Relaxed structures: bilayer TaNi2Te2

The layers stand free in vacuum.

One layer alone (4 Ni, 2 Ta and 4 Te atoms), relaxed in r2SCAN+rVV10:
10
Lattice="3.5519 0 0 0 6.4082 0 0 0 29.16" pbc="T T F"
Te 2.664 3.816 16.211
Te 0.888 0.612 16.474
Ni 2.664 1.863 17.793
Ni 2.664 5.768 17.793
Ta 0.888 3.816 18.476
Ta 0.888 0.612 19.384
Ni 2.664 2.564 20.067
Ni 2.664 5.067 20.068
Te 0.888 3.815 21.386
Te 2.664 0.611 21.649
